Relaxed structures: amorphous SiO2/HfO2 with an oxide layer of 50% In and 50% Mg

Each slab has the added oxide between SiO2 below and HfO2 above. Learned potentials melted, quenched and relaxed it. DFT then relaxed only its middle, for up to 12 steps.

A slab (Hf24In4Mg4O106Si24), relaxed in r2SCAN:
162
Lattice="10.5 0 0 0 10.5 0 0 0 28" pbc="T T F"
O 1.267 0.123 5.132
O 0.49 7.967 5.237
O 6.557 0.323 5.327
O 2.345 2.781 5.304
O 3.813 0.568 5.444
O 9.202 10.196 5.373
O 9.549 5.747 5.625
O 5.148 8.707 5.733
Si 0.176 9.542 5.704
Si 2.338 1.19 5.762
O 1.743 5.409 5.79
O 7.135 4.186 5.95
O 4.388 4.452 6.017
Si 0.481 6.482 6.022
O 7.004 6.656 6.046
Si 5.132 10.328 5.989
Si 2.765 4.144 6.159
Si 8.097 5.47 6.326
Si 7.849 10.387 6.258
Si 6.256 7.944 6.665
Si 5.749 4.013 6.841
O 7.51 8.94 6.928
O 1.971 1.234 7.345
O 0.181 9.492 7.319
O 5.652 2.505 7.395
O 7.8 0.941 7.519
O 5.297 0.058 7.615
O 0.517 6.892 7.596
O 2.685 3.723 7.73
O 8.501 5.274 7.901
O 5.387 7.601 7.995
Si 6.307 1.23 8.166
O 5.978 4.854 8.231
Si 0.326 8.301 8.387
Si 2.272 2.344 8.475
Si 7.365 5.151 9.041
O 1.655 8.547 9.295
O 0.979 2.51 9.383
O 9.563 8.301 9.381
O 3.464 1.807 9.48
Si 5.655 7.383 9.59
O 6.423 1.375 9.742
O 7.022 6.532 9.808
O 7.899 4.006 10.056
O 4.388 6.55 10.168
O 9.288 0.272 10.414
Mg 10.014 2.003 10.404
O 5.887 8.736 10.53
Si 9.483 9.246 10.72
Si 1.783 8.864 10.874
Si 3.173 1.242 10.965
O 2.491 10.297 11.054
Si 6.121 1.423 11.305
Si 3.532 6.408 11.525
O 2.533 7.664 11.63
O 8.312 8.567 11.631
O 0.339 8.931 11.584
O 4.618 1.069 11.666
Si 7.899 3.862 11.701
O 2.768 4.983 11.712
Si 6.822 9.107 11.826
O 2.361 2.295 11.906
O 6.645 2.778 11.986
O 6.955 0.249 12.108
O 9.144 2.833 12.064
O 7.766 5.248 12.395
Si 2.862 3.656 12.692
O 4.534 6.605 12.774
O 6.323 8.466 13.215
O 4.229 3.521 13.43
O 10.058 0.477 13.549
Mg 7.106 6.566 13.537
Hf 8.341 1.633 13.741
O 1.613 3.749 13.787
In 0.857 1.971 14.388
Si 4.474 6.537 14.389
O 0.435 7.368 14.446
O 7.448 3.224 14.518
Mg 5.573 3.715 14.736
Mg 1.302 5.378 14.736
O 9.804 5.036 14.798
O 5.79 5.723 14.766
In 0.307 9.444 14.812
O 7.502 0.288 14.932
In 5.783 9.566 14.906
O 3.089 5.977 14.98
O 8.248 7.355 14.986
O 1.829 0.374 15.099
Si 9.657 6.606 15.105
O 4.367 7.98 15.194
O 9.547 2.035 15.538
O 4.501 0.404 15.65
In 8.505 3.922 16.225
O 4.881 3.349 16.596
O 9.485 9.305 16.624
O 9.905 6.622 16.727
Hf 2.905 7.38 16.736
O 1.59 9.025 16.677
Hf 3.002 0.294 16.847
Hf 8.189 0.535 16.926
O 1.689 5.569 16.858
O 6.817 9.275 16.886
O 7.343 2.311 17.045
O 2.11 2.359 16.993
O 7.424 5.727 17.083
Hf 8.142 7.633 17.252
Hf 3.23 4.159 17.42
O 4.199 6.084 17.541
O 3.906 8.916 17.651
O 9.93 3.94 17.861
O 9.801 0.751 18.189
O 4.506 0.81 18.33
Hf 5.776 2.423 18.328
Hf 0.354 9.254 18.346
Hf 0.594 2.306 18.388
Hf 0.338 5.8 18.385
Hf 5.918 5.584 18.454
Hf 5.564 9.541 18.497
O 1.665 7.469 18.741
O 1.725 0.39 18.794
O 7.049 0.498 18.816
O 6.657 7.555 18.814
O 9.489 7.702 18.802
O 1.721 4.091 18.94
O 4.46 3.963 18.951
O 7.028 3.988 18.975
O 0.577 2.278 20.524
O 5.823 2.284 20.53
O 0.569 5.782 20.528
O 5.821 5.778 20.515
O 0.57 9.272 20.53
O 5.824 9.273 20.523
O 3.101 2.276 20.723
O 8.35 2.28 20.718
O 3.095 5.777 20.716
O 8.348 5.78 20.727
O 3.098 9.276 20.718
O 8.349 9.281 20.731
Hf 1.986 0.526 21.009
Hf 7.237 0.53 21.014
Hf 1.985 4.027 21.007
Hf 7.234 4.03 21.008
Hf 1.98 7.527 21.012
Hf 7.236 7.529 21.008
Hf 4.569 2.277 22.112
Hf 9.821 2.28 22.107
Hf 4.571 5.777 22.1
Hf 9.819 5.779 22.115
Hf 4.569 9.274 22.105
Hf 9.821 9.278 22.117
O 0.614 0.529 22.48
O 3.423 0.525 22.536
O 5.863 0.527 22.481
O 8.674 0.536 22.541
O 0.614 4.03 22.48
O 3.423 4.029 22.533
O 5.863 4.034 22.48
O 8.672 4.028 22.537
O 0.613 7.529 22.49
O 3.422 7.527 22.532
O 5.862 7.524 22.476
O 8.671 7.53 22.542

A slab (Hf24In4Mg4O106Si24), relaxed in r2SCAN:
162
Lattice="10.5 0 0 0 10.5 0 0 0 29" pbc="T T F"
O 7.506 3.908 5.331
O 5.923 6.235 5.521
O 10.264 2.8 5.608
Si 8.931 3.667 6.117
Si 6.281 4.722 6.092
O 3.517 6.931 6.149
O 1.143 0.468 6.238
O 2.437 2.69 6.245
O 4.933 3.802 6.164
O 5.306 8.948 6.162
O 9.44 5.187 6.427
Si 5.055 7.336 6.386
O 4.754 1.205 6.456
Si 0.943 2.064 6.524
O 1.452 8.335 6.644
Si 3.985 2.627 6.793
O 1.377 5.684 6.969
Si 4.836 10.209 7.121
Si 2.263 7.018 7.152
Si 1.723 9.815 7.223
O 8.547 2.899 7.5
O 3.308 9.922 7.548
O 6.855 5.044 7.581
Si 10.419 5.594 7.648
O 5.298 7.05 7.973
O 0.447 2.175 8.093
O 3.798 2.827 8.397
O 10.167 6.987 8.425
O 5.816 10.239 8.427
Si 6.586 6.3 8.566
O 7.691 7.498 8.63
O 1.031 9.946 8.645
Si 9.658 3 8.678
O 2.628 7.058 8.733
O 10.247 4.505 8.83
Si 9.082 7.57 9.509
Si 3.773 2.464 9.945
Si 5.825 0.056 10.033
O 6.393 5.685 10.039
O 9.573 9.04 9.968
O 9.173 2.438 10.071
Si 0.593 9.61 10.141
O 4.709 1.209 10.29
Si 2.203 7.015 10.302
O 7.257 0.71 10.449
O 2.291 2.199 10.472
O 4.307 3.86 10.595
O 1.627 8.487 10.697
O 6.802 3.274 10.806
Si 5.747 4.443 10.896
O 1.114 5.951 10.871
O 8.913 6.78 10.935
Si 7.895 2.081 10.986
O 5.593 9.254 10.953
O 3.591 6.65 11.06
O 0.595 0.362 11.169
Si 1.689 1.418 11.763
Mg 7.363 6.312 12.05
O 5.577 5.412 12.24
O 2.908 0.543 12.426
Hf 10.36 6.067 12.388
O 8.348 2.079 12.513
Si 4.039 6.024 12.477
O 8.397 4.762 12.698
O 1.24 2.475 12.876
O 3.273 4.755 13.043
In 5.512 8.99 12.958
O 0.918 7.428 13.348
O 4.105 7.359 13.45
O 7.166 7.807 13.401
Si 8.061 3.361 13.537
O 0.451 4.849 13.795
O 5.006 0.192 14.002
Si 3.393 0.498 13.964
O 6.519 3.174 14.021
Hf 2.066 3.723 14.249
O 9.05 6.529 14.677
Hf 2.313 7.841 14.695
O 2.605 9.829 14.741
O 3.097 1.876 14.795
O 9.086 3.15 14.758
Si 7.551 7.139 14.892
O 2.418 5.841 15.194
O 6.322 6.131 15.182
In 5.739 2.124 15.609
Hf 0.197 5.797 15.691
O 0.911 3.729 16.023
Hf 4.572 5.823 16.126
O 0.829 7.835 16.141
O 7.602 8.256 16.07
O 4.361 3.761 16.161
O 4.041 7.859 16.166
Hf 9.838 2.496 16.458
O 0.43 0.855 16.668
Mg 2.539 1.246 16.661
O 7.512 2.28 16.805
O 4.785 0.808 17.044
O 9.563 5.483 17.305
O 2.962 5.503 17.624
Si 7.747 8.737 17.628
Hf 4.3 9.17 17.649
Hf 0.565 9.311 17.616
O 5.73 5.4 17.743
O 9.066 9.691 17.691
O 2.47 9.977 17.671
O 6.33 9.491 17.94
In 7.393 3.937 18.078
Hf 3.969 3.781 18.25
O 2.687 2.331 18.324
O 9.426 2.878 18.397
O 7.898 7.534 18.698
O 0.677 7.655 18.824
O 5.696 2.84 18.874
O 4.112 7.712 18.99
Hf 5.916 0.878 19.065
Hf 9.588 6.231 19.192
In 9.461 1.061 19.291
Hf 2.471 6.463 19.285
Mg 2.455 0.776 19.445
Mg 6.005 6.534 19.379
O 0.656 10.413 19.565
O 7.842 5.141 19.698
O 0.77 5.252 19.746
O 4.28 10.444 19.656
O 7.657 0.241 19.773
O 4.005 5.063 19.826
O 2.459 1.142 21.399
O 5.96 1.146 21.399
O 9.46 1.141 21.4
O 2.458 6.39 21.383
O 5.956 6.394 21.382
O 9.462 6.39 21.386
O 2.459 3.86 21.583
O 5.961 3.865 21.585
O 9.463 3.86 21.581
O 2.459 9.115 21.59
O 5.961 9.119 21.593
O 9.459 9.115 21.59
Hf 0.712 4.977 21.864
Hf 4.209 4.976 21.864
Hf 7.713 4.977 21.862
Hf 0.71 10.229 21.881
Hf 4.21 10.229 21.881
Hf 7.711 10.23 21.883
Hf 2.46 2.392 22.981
Hf 5.961 2.394 22.98
Hf 9.462 2.395 22.98
Hf 2.458 7.636 22.972
Hf 5.959 7.637 22.972
Hf 9.459 7.638 22.973
O 0.713 6.341 23.341
O 4.208 6.34 23.34
O 7.708 6.342 23.336
O 0.713 1.095 23.357
O 4.211 1.095 23.356
O 7.711 1.097 23.358
O 0.71 3.539 23.399
O 4.209 3.538 23.397
O 7.713 3.539 23.395
O 0.707 8.783 23.403
O 4.208 8.781 23.401
O 7.71 8.783 23.405

A slab (Hf24In4Mg4O106Si24), relaxed in r2SCAN:
162
Lattice="10.5 0 0 0 10.5 0 0 0 29" pbc="T T F"
O 0.204 5.249 5.452
O 2.096 7.242 5.585
O 9.776 2.42 5.707
O 10 7.893 5.807
O 7.37 8.236 5.79
O 7.091 1.838 5.852
O 4.869 7.239 5.921
O 8.949 10.359 5.916
Si 0.604 6.722 6.072
Si 8.625 1.405 6.338
Si 10.411 3.842 6.289
Si 3.409 7.758 6.43
Si 8.78 8.806 6.389
O 4.255 3.054 6.457
O 3.461 9.398 6.454
Si 6.324 7.329 6.643
Si 5.748 2.313 6.74
O 7.015 5.874 6.832
O 1.421 3.504 6.872
O 9.135 4.276 7.201
O 5.224 0.851 7.261
O 2.651 1.291 7.448
Si 2.862 2.906 7.378
Si 3.783 0.12 7.485
O 6.499 3.457 7.612
Si 7.624 4.631 7.656
O 0.657 6.54 7.69
O 3.221 7.095 7.908
O 8.755 1.414 7.981
O 8.639 8.682 8.037
O 6.136 8.044 8.106
Si 1.826 6.92 8.731
O 3.176 3.6 8.837
O 3.758 9.966 8.946
Si 7.291 8.768 8.996
O 7.843 4.937 9.219
O 7.026 10.352 9.244
Si 8.441 0.722 9.412
O 1.231 8.319 9.392
O 2.027 5.747 9.835
O 9.688 10.283 9.8
O 1.67 0.335 10.12
Si 2.723 4.311 10.222
Si 0.625 9.615 10.21
O 7.839 7.997 10.267
Si 3.269 0.078 10.351
O 4.05 1.51 10.586
O 7.926 1.703 10.599
In 5.86 2.271 10.72
Si 7.746 5.022 10.875
O 1.708 3.33 11.016
O 4.097 4.483 11.033
O 6.689 3.964 11.419
O 9.187 5.052 11.613
O 6.87 6.285 11.723
O 0.419 9.143 11.731
O 3.542 9.754 11.654
Si 7.481 7.818 11.813
O 10.3 1.671 12.134
O 6.353 8.88 12.221
Si 1.049 2.6 12.316
Mg 8.481 1.484 12.578
In 5.014 5.293 12.63
O 0.469 6.673 12.704
O 8.769 7.957 12.739
Mg 4.022 0.742 12.757
O 5.773 1.784 12.756
Si 10.4 8.2 12.892
Si 10.148 5.282 12.96
O 2.161 1.653 13.183
O 0.57 3.94 13.214
O 3.504 6.207 13.632
Si 6.333 9.464 13.752
O 7.655 10.441 13.852
O 7.901 2.781 13.991
Si 6.296 2.616 14.065
O 4.902 10.143 14.149
O 5.382 3.998 14.216
O 0.155 8.873 14.348
O 9.366 5.467 14.359
O 6.245 8.241 14.809
Hf 1.465 0.678 14.896
Si 2.876 6.195 15.102
O 10.116 1.451 15.19
O 5.71 1.892 15.391
O 1.289 6.082 15.438
In 9.434 3.6 15.453
Mg 10.046 7.212 15.504
In 8.738 10.44 15.652
O 2.396 2.162 15.785
O 2.716 9.898 15.764
O 3.316 7.54 15.944
Hf 4.73 9.044 15.926
Hf 4.265 3.078 16.048
O 3.337 4.9 16.019
O 8.616 8.458 16.338
O 8.133 4.579 16.644
O 0.523 3.722 17.009
O 6.003 10.077 17.083
O 5.783 7.34 17.334
O 0.44 7.368 17.339
O 0.955 0.197 17.378
O 5.468 3.994 17.366
Hf 2.001 8.81 17.465
Hf 1.566 5.457 17.596
Hf 6.821 5.546 17.575
O 8.576 0.364 17.681
Hf 1.712 2.292 17.828
O 3.816 1.916 17.89
Hf 7.417 8.87 17.941
O 3.775 9.234 18.21
O 2.835 6.88 18.421
O 8.112 6.782 18.474
O 2.663 3.986 18.568
Mg 5.017 0.312 18.84
Hf 10.055 0.136 19.011
Hf 4.627 3.508 19.131
Hf 9.918 7.305 19.13
Hf 4.613 7.436 19.074
O 5.646 5.502 19.408
O 0.55 5.655 19.378
O 0.846 8.984 19.379
O 8.802 9.047 19.408
O 0.686 1.815 19.463
O 5.973 8.942 19.531
O 5.817 2.019 19.562
O 4.689 0.253 21.175
O 9.94 0.254 21.174
O 4.689 3.753 21.176
O 9.94 3.752 21.171
O 4.69 7.252 21.173
O 9.939 7.259 21.173
O 1.968 0.258 21.368
O 7.218 0.251 21.373
O 7.216 3.75 21.37
O 1.968 3.756 21.37
O 1.967 7.258 21.365
O 7.217 7.254 21.371
Hf 0.854 2.006 21.656
Hf 6.102 2 21.66
Hf 0.853 5.508 21.653
Hf 6.103 5.502 21.658
Hf 0.851 9.008 21.654
Hf 6.103 9.003 21.659
Hf 3.437 0.254 22.76
Hf 8.691 0.252 22.762
Hf 3.439 3.755 22.761
Hf 8.69 3.752 22.757
Hf 3.437 7.256 22.756
Hf 8.69 7.255 22.759
O 4.734 2.003 23.133
O 9.985 2.006 23.13
O 4.736 5.507 23.133
O 9.986 5.507 23.127
O 4.728 9.003 23.127
O 9.981 9.008 23.129
O 2.292 2.007 23.185
O 7.543 2.003 23.187
O 2.293 5.508 23.18
O 7.545 5.502 23.182
O 2.287 9.007 23.184
O 7.538 9.004 23.192

A slab (Hf24In4Mg4O106Si24), relaxed in r2SCAN:
162
Lattice="10.5 0 0 0 10.5 0 0 0 29" pbc="T T F"
O 7.592 0.254 5.496
O 5.003 0.852 5.486
O 8.409 8.034 5.501
O 10.147 10.115 5.722
O 2.281 0.068 5.772
O 4.732 4.597 5.936
O 7.334 5.437 5.873
O 6.743 2.852 6.041
Si 8.635 9.6 6.023
Si 6.46 1.243 6.156
O 3.147 2.494 6.239
O 2.041 4.934 6.209
Si 3.574 0.929 6.284
O 9.927 5.965 6.306
Si 8.407 6.592 6.331
Si 6.264 4.363 6.491
Si 3.355 4.049 6.624
Si 0.918 10.482 6.67
Si 0.693 5.272 7.077
O 0.814 1.424 7.393
O 8.428 9.501 7.632
O 6.341 0.931 7.748
O 0.218 3.897 7.742
O 3.861 0.274 7.76
O 7.872 6.981 7.824
O 5.873 8.886 7.939
O 0.94 9.397 7.874
O 6.105 4.55 8.123
O 3.555 4.084 8.25
O 1.153 6.205 8.305
Si 7.405 8.448 8.328
Si 5.293 10.36 8.401
Si 0.314 2.493 8.483
O 9.287 2.164 8.876
Si 4.897 4.13 9.163
Si 0.385 9.42 9.409
O 1.288 2.493 9.795
Si 0.966 6.618 9.824
O 9.634 10.343 9.818
O 0.019 7.924 9.858
O 7.546 8.476 9.95
O 5.127 10.411 9.998
O 5.329 2.87 10.058
Si 8.999 1.284 10.206
O 4.606 5.341 10.182
O 1.651 9.934 10.301
O 2.42 6.956 10.384
O 4.745 7.9 10.477
O 7.485 1.453 10.616
O 0.301 5.495 10.75
Si 3.904 6.587 10.866
Si 4.929 9.328 11.164
Si 6.375 2.495 11.293
Si 0.936 2.318 11.363
O 9.917 1.809 11.466
Si 7.604 8.21 11.565
O 7.124 3.914 11.718
O 7.465 6.607 11.818
Si 2.019 10.086 11.841
O 1.94 1.243 12.135
O 6.25 9.138 12.119
O 3.616 9.725 12.087
O 1.191 3.621 12.261
Si 0.386 5.059 12.317
O 5.695 1.659 12.438
O 3.857 6.38 12.448
O 8.793 8.901 12.358
Si 7.74 5.162 12.579
O 9.362 4.917 12.764
O 1.261 9.3 12.997
O 1.327 6.019 13.218
Mg 6.189 0.194 13.564
Si 2.891 6.177 13.736
O 7.176 5.246 14.074
In 9.853 8.871 14.121
Mg 2.966 9.406 14.246
In 2.35 2.011 14.267
O 3.449 4.91 14.523
O 3.033 7.517 14.632
O 4.832 9.786 14.762
O 4.268 2.264 14.99
O 0.988 3.207 15.095
O 9.13 7.215 15.078
O 7.002 0.753 15.246
O 2.147 0.284 15.278
O 9.812 10.33 15.514
Hf 7.827 6.003 15.795
Hf 4.163 3.933 16.101
In 4.468 7.88 16.163
Hf 5.211 0.613 16.3
O 6.505 7.552 16.281
O 5.983 4.612 16.456
Mg 0.912 0.297 16.773
Hf 8.323 0.549 16.782
Hf 0.504 3.541 16.925
O 9.318 4.837 16.909
O 2.462 4.513 17.17
O 4.001 9.708 17.215
O 10.003 1.802 17.288
O 4.526 2.263 17.455
O 6.55 10.082 17.514
O 7.33 2.112 17.618
O 3.127 7.147 17.558
O 8.926 9.319 17.888
O 7.497 6.066 18.036
O 1.771 2.171 18.239
Hf 6.862 3.871 18.198
Hf 7.052 8.223 18.206
O 1.323 9.579 18.402
Hf 2.054 5.871 18.798
O 0.352 7.003 18.879
Hf 3.255 9.105 18.922
O 0.339 4.348 18.972
Hf 9.271 5.726 19.014
O 5.383 7.875 19.128
Hf 3.554 2.472 19.151
O 5.261 4.105 19.259
Hf 10.133 9.101 19.43
In 0.087 2.242 19.596
O 8.26 4.104 19.738
O 3.372 0.531 19.782
O 8.481 7.634 19.78
O 9.61 0.491 19.903
O 2.832 4.228 19.854
O 2.901 7.369 19.913
Mg 5.264 6.021 19.951
O 1.494 2.311 21.421
O 6.742 2.314 21.432
O 1.491 5.815 21.425
O 6.738 5.817 21.438
O 1.489 9.306 21.421
O 6.737 9.31 21.434
O 4.022 2.31 21.622
O 9.27 2.312 21.626
O 4.021 5.81 21.619
O 9.267 5.812 21.626
O 4.018 9.308 21.627
O 9.265 9.307 21.63
Hf 2.909 0.558 21.904
Hf 8.157 0.559 21.916
Hf 2.907 4.059 21.904
Hf 8.155 4.06 21.919
Hf 2.904 7.558 21.907
Hf 8.151 7.56 21.92
Hf 0.247 2.308 23.009
Hf 5.492 2.308 23.016
Hf 0.242 5.809 23.012
Hf 5.486 5.809 23.019
Hf 0.245 9.306 23.011
Hf 5.491 9.308 23.019
O 1.54 0.556 23.375
O 4.345 0.56 23.438
O 6.787 0.561 23.387
O 9.6 0.56 23.438
O 1.54 4.055 23.378
O 4.344 4.062 23.435
O 6.787 4.057 23.393
O 9.599 4.062 23.44
O 1.54 7.561 23.385
O 4.343 7.556 23.438
O 6.787 7.564 23.398
O 9.598 7.556 23.442

A slab (Hf24In4Mg4O106Si24), relaxed in r2SCAN:
162
Lattice="10.5 0 0 0 10.5 0 0 0 29" pbc="T T F"
O 1.678 7.81 5.352
O 2.26 10.498 5.585
O 1.025 2.388 5.794
O 1.518 5.007 5.85
O 9.948 6.637 5.817
O 4.038 8.484 6.004
O 7.526 5.428 6.123
Si 1.042 6.544 6.133
Si 2.509 8.99 6.11
O 3.497 2.172 6.45
Si 2.102 1.363 6.46
O 5.747 3.474 6.524
O 9.637 4.157 6.543
O 5.216 6.1 6.484
O 5.687 0.768 6.61
Si 0.705 3.779 6.569
Si 9.001 5.64 6.671
Si 6.244 4.941 6.97
Si 4.938 7.596 7.012
Si 4.978 2.168 7.064
O 6.199 8.6 7.284
O 1.365 6.654 7.732
O 2.074 9.091 7.662
Si 6.011 10.142 7.751
O 1.629 1.094 8.008
O 0.963 3.523 8.171
O 8.922 6.267 8.163
O 7.383 0.137 8.419
O 4.189 7.248 8.38
O 9.574 1.588 8.468
O 6.573 4.87 8.577
O 4.911 2.234 8.707
Si 1.471 7.997 8.658
Si 0.591 2.062 8.812
O 4.709 10.22 8.777
O 10.448 8.305 9.085
Si 8.236 1.189 9.287
Si 6.047 3.385 9.332
O 7.427 2.575 9.467
Si 9.271 7.119 9.508
Si 3.912 7.315 9.995
O 2.304 7.757 10.036
O 7.882 7.693 10.098
Si 4.463 10.125 10.323
O 0.997 2.063 10.353
O 5.447 3.777 10.733
O 4.744 8.543 10.698
O 2.971 0.014 10.762
O 8.528 0.618 10.764
O 4.118 5.976 10.812
O 10.107 6.474 10.769
O 5.448 0.68 11.097
O 2.875 3.768 11.418
Si 4.312 4.538 11.624
Mg 0.391 8.268 11.625
Si 1.604 2.795 11.684
In 7.447 7.683 12.089
O 9.197 9.106 12.245
Si 8.416 10.489 12.237
O 0.351 3.517 12.334
Si 2.65 0.11 12.366
In 10.189 5.339 12.605
Si 5.572 0.426 12.692
O 2.09 1.582 12.675
O 1.64 9.418 12.683
O 6.875 9.893 12.672
O 4.92 4.592 13.066
O 4.113 10.402 13.142
O 5.861 7.17 13.234
O 8.657 1.178 13.32
O 8.284 6.103 13.263
O 0.239 7.277 13.349
O 6.09 1.569 13.709
Mg 6.505 5.106 14.056
O 3.294 6.964 14.096
Si 7.577 1.859 14.347
In 1.738 8.16 14.432
Si 4.832 7.116 14.461
O 7.743 3.448 14.57
O 10.485 5.125 14.743
Hf 9.307 7.085 14.897
O 8.188 8.587 15.166
O 5.024 8.57 15.319
O 5.356 6.017 15.528
O 2.498 9.667 15.54
Mg 6.735 9.695 15.741
O 7.753 1.119 15.784
In 9.322 4.022 15.863
O 8.191 5.876 16.137
O 0.487 7.426 16.219
Si 3.882 9.338 16.243
O 4.815 0.15 16.517
O 9.894 2.643 17.376
Mg 4.749 6.149 17.399
O 3.612 8.324 17.582
O 2.807 2.632 17.721
O 2.846 5.473 17.75
O 7.074 9.961 17.655
O 9.975 0.097 17.848
Hf 8.132 1.201 17.838
O 6.339 4.808 17.849
Hf 1.111 6.417 17.799
O 9.906 5.318 17.897
O 2.646 0.166 17.969
O 6.264 2.069 17.967
Hf 7.75 6.22 18.046
Hf 4.386 1.343 18.093
Hf 1.076 1.446 18.11
O 6.088 7.379 18.361
O 8.504 7.912 19.043
O 1.103 8.021 19.036
Hf 2.929 4.07 19.306
Hf 6.622 9.033 19.27
Hf 2.796 9.212 19.251
Hf 9.918 9.277 19.348
O 8.238 2.655 19.367
Hf 6.302 3.623 19.392
Hf 9.849 3.908 19.365
O 1.007 2.707 19.576
O 4.716 10.189 19.585
O 4.488 2.642 19.678
O 1.165 5.248 19.782
O 4.601 5.163 19.831
O 8.114 5.172 19.81
O 8.199 10.449 19.818
O 1.136 10.491 19.83
O 2.9 9.284 21.443
O 6.397 9.286 21.444
O 9.9 9.289 21.442
O 2.898 4.034 21.454
O 6.401 4.034 21.456
O 9.901 4.035 21.458
O 2.899 1.31 21.638
O 6.399 1.311 21.642
O 9.899 1.315 21.64
O 2.9 6.558 21.649
O 6.401 6.559 21.648
O 9.9 6.561 21.638
Hf 1.149 0.196 21.925
Hf 4.648 0.194 21.924
Hf 8.15 0.197 21.924
Hf 1.149 5.444 21.938
Hf 4.65 5.444 21.939
Hf 8.15 5.443 21.94
Hf 2.9 2.776 23.034
Hf 6.4 2.776 23.036
Hf 9.9 2.777 23.038
Hf 2.9 8.032 23.03
Hf 6.401 8.033 23.03
Hf 9.9 8.031 23.025
O 1.151 4.07 23.41
O 4.648 4.069 23.409
O 8.149 4.069 23.412
O 1.149 9.322 23.396
O 4.648 9.323 23.397
O 8.146 9.322 23.393
O 1.149 1.627 23.456
O 4.648 1.627 23.454
O 8.149 1.627 23.458
O 1.145 6.882 23.46
O 4.65 6.883 23.463
O 8.153 6.883 23.46

A slab (Hf24In4Mg4O106Si24), relaxed in r2SCAN:
162
Lattice="10.5 0 0 0 10.5 0 0 0 29" pbc="T T F"
O 0.426 2.668 5.4
O 3.056 2.138 5.522
O 5.72 2.302 5.465
O 8.345 2.953 5.552
O 6.562 4.777 6.03
Si 6.883 3.196 6.16
Si 4.426 1.811 6.313
Si 9.728 3.36 6.26
Si 1.737 2.535 6.356
O 10.031 4.957 6.386
O 4.343 6.039 6.355
O 3.531 8.483 6.433
O 1.696 6.511 6.534
O 4.562 0.267 6.689
Si 3.181 6.99 6.935
O 1.871 3.975 7.124
Si 5.746 5.693 7.079
Si 0.891 5.282 7.226
O 1.403 1.349 7.432
O 6.633 6.939 7.567
Si 4.098 9.515 7.556
O 4.299 2.592 7.736
O 6.863 2.815 7.755
O 9.836 2.84 7.815
O 9.449 0.381 8.29
Si 0.095 1.511 8.387
O 5.412 4.876 8.441
O 5.341 8.984 8.445
Si 5.512 3.273 8.555
O 3.284 7.019 8.569
O 7.892 8.933 8.617
O 2.936 9.624 8.707
O 0.522 5.616 8.764
Si 6.588 8.017 8.771
Si 8.448 10.24 9.344
Si 2.79 8.255 9.616
O 7.24 0.686 9.839
O 0.563 1.617 9.906
O 1.208 7.875 9.887
O 5.66 2.814 10.081
Si 0.871 6.308 10.139
O 6.423 7.349 10.218
O 9.27 9.724 10.65
Si 6.183 1.456 10.803
O 2.17 5.564 10.841
O 9.974 6.263 10.95
O 3.351 8.437 11.103
O 4.966 0.599 11.313
Mg 1.457 0.79 11.272
Si 6.186 6.835 11.712
O 4.784 6.02 11.858
O 7.096 1.939 12.119
Si 3.256 5.447 12.056
O 7.55 6.014 12.136
Si 9.613 9.509 12.175
Si 9.112 6.467 12.283
O 3.493 3.89 12.479
O 0.684 9.835 12.478
O 6.224 8.104 12.734
O 9.158 8.056 12.74
O 2.47 1.484 12.778
Mg 2.606 8.24 12.866
Mg 4.256 0.527 13.028
O 8.784 0.055 13.118
O 2.486 6.256 13.263
Si 7.554 1.054 13.358
O 9.901 5.714 13.443
Si 2.76 2.894 13.529
O 6.266 0.105 13.788
Si 5.844 8.991 14.008
O 4.21 9.12 14.037
O 1.711 3.793 14.337
O 0.197 1.616 14.59
O 7.986 2.055 14.614
O 3.885 2.247 14.627
Hf 0.956 5.606 14.64
O 1.514 8.297 14.554
In 0.731 10.184 14.771
Si 9.548 2.392 15.339
O 6.566 8.505 15.377
O 9.705 3.983 15.574
O 2.785 0.063 15.901
In 8.501 7.899 15.924
Si 3.79 1.383 16.008
O 2.308 6.119 16.127
O 9.989 6.454 16.117
In 2.887 8.132 16.067
O 9.63 9.66 16.057
O 5.369 0.973 16.302
Mg 7.073 2.111 16.452
O 9.12 1.798 16.793
O 3.112 1.992 17.348
Hf 9.462 4.974 17.431
O 7.664 6.347 17.532
O 7.594 3.77 17.572
O 1.401 8.764 17.608
O 4.162 8.957 17.586
O 4.565 3.891 17.725
O 4.606 6.434 17.695
O 7.808 8.983 17.746
O 0.769 4.062 17.805
In 2.725 5.009 17.798
Hf 5.932 10.042 17.829
Hf 9.363 0.052 17.935
O 0.753 0.815 17.928
O 7.327 0.993 18.213
Hf 6.079 5.168 18.205
Hf 2.572 10.489 18.224
O 4.701 0.668 18.89
O 9.764 6.593 18.938
Hf 0.79 2.506 19.224
O 2.49 6.59 19.245
Hf 4.127 2.554 19.254
Hf 7.952 2.626 19.344
Hf 4.313 7.639 19.285
Hf 7.932 7.621 19.255
Hf 0.882 7.785 19.255
O 9.527 1.402 19.568
O 9.439 3.949 19.615
O 6.046 8.992 19.62
O 9.593 9.1 19.634
O 2.415 1.371 19.725
O 6.075 3.613 19.745
O 2.565 3.856 19.71
O 6.171 6.464 19.722
O 2.644 9.104 19.794
O 0.809 2.696 21.391
O 4.311 2.696 21.388
O 7.819 2.694 21.392
O 0.808 7.948 21.381
O 4.31 7.949 21.381
O 7.814 7.943 21.383
O 0.807 5.222 21.583
O 4.308 5.221 21.585
O 7.811 5.221 21.584
O 0.808 10.475 21.575
O 4.313 10.475 21.577
O 7.812 10.471 21.573
Hf 2.556 4.107 21.874
Hf 6.059 4.109 21.875
Hf 9.559 4.104 21.878
Hf 2.558 9.36 21.861
Hf 6.061 9.358 21.865
Hf 9.56 9.354 21.861
Hf 0.808 1.439 22.971
Hf 4.311 1.443 22.97
Hf 7.812 1.437 22.971
Hf 0.807 6.696 22.967
Hf 4.307 6.697 22.968
Hf 7.81 6.694 22.97
O 2.561 2.734 23.345
O 6.059 2.735 23.345
O 2.556 7.988 23.334
O 6.055 7.989 23.34
O 9.559 7.986 23.339
O 2.559 0.293 23.39
O 6.064 0.293 23.393
O 9.558 0.288 23.391
O 9.56 2.731 23.353
O 2.556 5.547 23.398
O 6.059 5.549 23.397
O 9.557 5.545 23.401
